Relaxed structures: In0.875Al0.125P/In0.4375Ga0.5625As0.25P0.75 on InP(110)

Each layer is strained to the substrate's lattice, and an alloy is one quasirandom cell.

Bulk In0.4375Ga0.5625As0.25P0.75, strained in its (110) plane (4 As, 9 Ga, 7 In and 12 P atoms), relaxed in r2SCAN+rVV10:
32
Lattice="8.3226 0 0 0 11.77 0 0 0 7.8851" pbc="T T T"
In 4.209 5.841 0.921
Ga 8.266 5.841 0.921
P 2.099 10.235 0.872
In 8.279 11.676 0.926
P 6.345 4.345 0.953
P 1.967 4.536 0.963
P 6.239 10.104 0.97
In 4.223 11.733 0.961
P 4.27 1.604 2.943
As 8.221 1.48 3.044
In 2.088 3.011 2.994
Ga 6.238 3.017 2.981
As 8.21 7.255 2.951
As 4.28 7.364 3.049
In 2.05 8.776 2.951
Ga 6.283 8.814 2.99
In 4.256 0.008 4.944
P 6.241 4.446 4.967
P 2.091 4.645 4.955
Ga 4.208 5.889 4.999
Ga 8.283 5.863 4.992
P 6.339 10.214 4.953
As 1.978 10.366 5.029
Ga 8.214 11.743 4.991
P 8.196 1.497 6.811
P 4.177 7.442 6.81
P 4.273 1.62 6.908
In 2.04 2.95 6.862
Ga 6.27 2.961 6.876
P 8.299 7.335 6.904
Ga 2.058 8.741 6.896
Ga 6.262 8.74 6.874

A superlattice of the two layers (4 Al, 8 As, 18 Ga, 42 In and 56 P atoms), relaxed in r2SCAN:
128
Lattice="8.3226 0 0 0 11.77 0 0 0 32.1531" pbc="T T T"
P 6.249 4.341 0.924
P 2.082 10.21 0.904
P 6.243 10.179 0.913
In 8.306 11.7 0.946
In 4.179 5.866 0.973
In 8.308 5.882 1.01
In 4.181 11.704 1.014
P 2.078 4.404 1.087
P 0 1.387 3.039
In 6.226 2.85 3.017
P 4.167 7.329 3.048
In 2.104 8.825 3.044
In 2.104 2.853 3.116
P 8.32 7.375 3.078
In 6.222 8.822 3.09
P 4.173 1.303 3.19
P 2.082 4.414 5.136
P 6.244 4.371 5.064
In 4.183 5.867 5.117
In 8.303 5.874 5.127
P 2.186 10.353 5.092
Al 4.178 11.697 5.148
In 8.304 11.688 5.117
P 6.137 10.27 5.224
P 0.001 1.439 7.144
P 4.162 1.353 7.064
In 6.224 2.873 7.119
P 4.269 7.416 7.145
P 8.215 7.441 7.15
In 2.096 8.802 7.121
Al 6.224 8.813 7.145
In 2.1 2.876 7.151
P 6.241 10.175 9.11
P 2.09 4.39 9.197
P 6.234 4.354 9.196
In 4.181 5.864 9.172
In 8.303 5.875 9.198
P 2.078 10.266 9.19
In 4.182 11.694 9.186
In 8.299 11.694 9.174
P 8.315 1.409 11.239
P 4.163 7.336 11.237
P 4.176 1.315 11.348
In 2.103 2.865 11.259
In 6.224 2.864 11.272
P 0 7.363 11.283
In 2.098 8.816 11.267
In 6.226 8.819 11.288
P 2.08 4.418 13.283
P 6.245 4.392 13.307
In 4.177 5.873 13.301
In 8.308 5.884 13.348
P 2.183 10.348 13.307
Al 4.18 11.701 13.314
In 8.309 11.693 13.302
P 6.147 10.266 13.431
P 4.166 1.392 15.204
P 8.32 1.44 15.329
In 2.081 2.905 15.318
P 4.267 7.433 15.318
In 2.083 8.805 15.349
In 6.241 2.893 15.356
P 8.211 7.385 15.431
Al 6.232 8.8 15.364
P 1.979 4.554 17.277
In 4.208 5.878 17.332
Ga 8.261 5.868 17.314
In 4.225 11.762 17.333
P 6.332 4.405 17.428
P 6.235 10.139 17.361
P 2.098 10.341 17.376
In 8.272 11.708 17.368
P 4.276 1.659 19.297
In 2.086 3.06 19.349
As 8.217 7.281 19.346
Ga 6.235 3.07 19.42
In 2.048 8.805 19.382
Ga 6.285 8.844 19.375
As 8.211 1.54 19.455
As 4.275 7.402 19.455
In 4.253 0.049 21.306
P 2.091 4.675 21.333
P 6.339 10.252 21.335
Ga 8.214 0.017 21.393
P 6.239 4.492 21.392
Ga 4.205 5.925 21.406
Ga 8.286 5.901 21.391
As 1.976 10.409 21.444
P 8.194 1.534 23.216
In 2.042 2.983 23.247
P 4.174 7.481 23.213
P 4.274 1.648 23.287
Ga 6.267 2.997 23.283
P 8.301 7.375 23.298
Ga 2.059 8.785 23.306
Ga 6.26 8.78 23.26
In 4.221 0.002 25.24
P 6.342 4.383 25.237
P 1.968 4.565 25.241
In 4.206 5.877 25.209
Ga 8.267 5.872 25.192
P 6.237 10.141 25.242
P 2.098 10.273 25.168
In 8.278 11.713 25.217
P 4.27 1.644 27.229
As 8.211 7.283 27.215
In 2.048 8.809 27.243
As 8.219 1.52 27.332
In 2.087 3.05 27.285
Ga 6.236 3.058 27.259
As 4.277 7.395 27.341
Ga 6.282 8.843 27.255
In 4.258 0.045 29.231
P 6.236 4.475 29.24
P 6.334 10.255 29.204
Ga 8.212 0.013 29.281
P 2.089 4.672 29.263
Ga 4.207 5.919 29.293
Ga 8.282 5.897 29.255
As 1.984 10.415 29.309
P 8.196 1.534 31.107
Ga 6.247 2.976 31.131
P 8.312 7.432 31.102
P 4.174 7.466 31.111
Ga 6.257 8.79 31.118
P 4.269 1.612 31.231
In 2.057 2.957 31.158
Ga 2.069 8.781 31.156
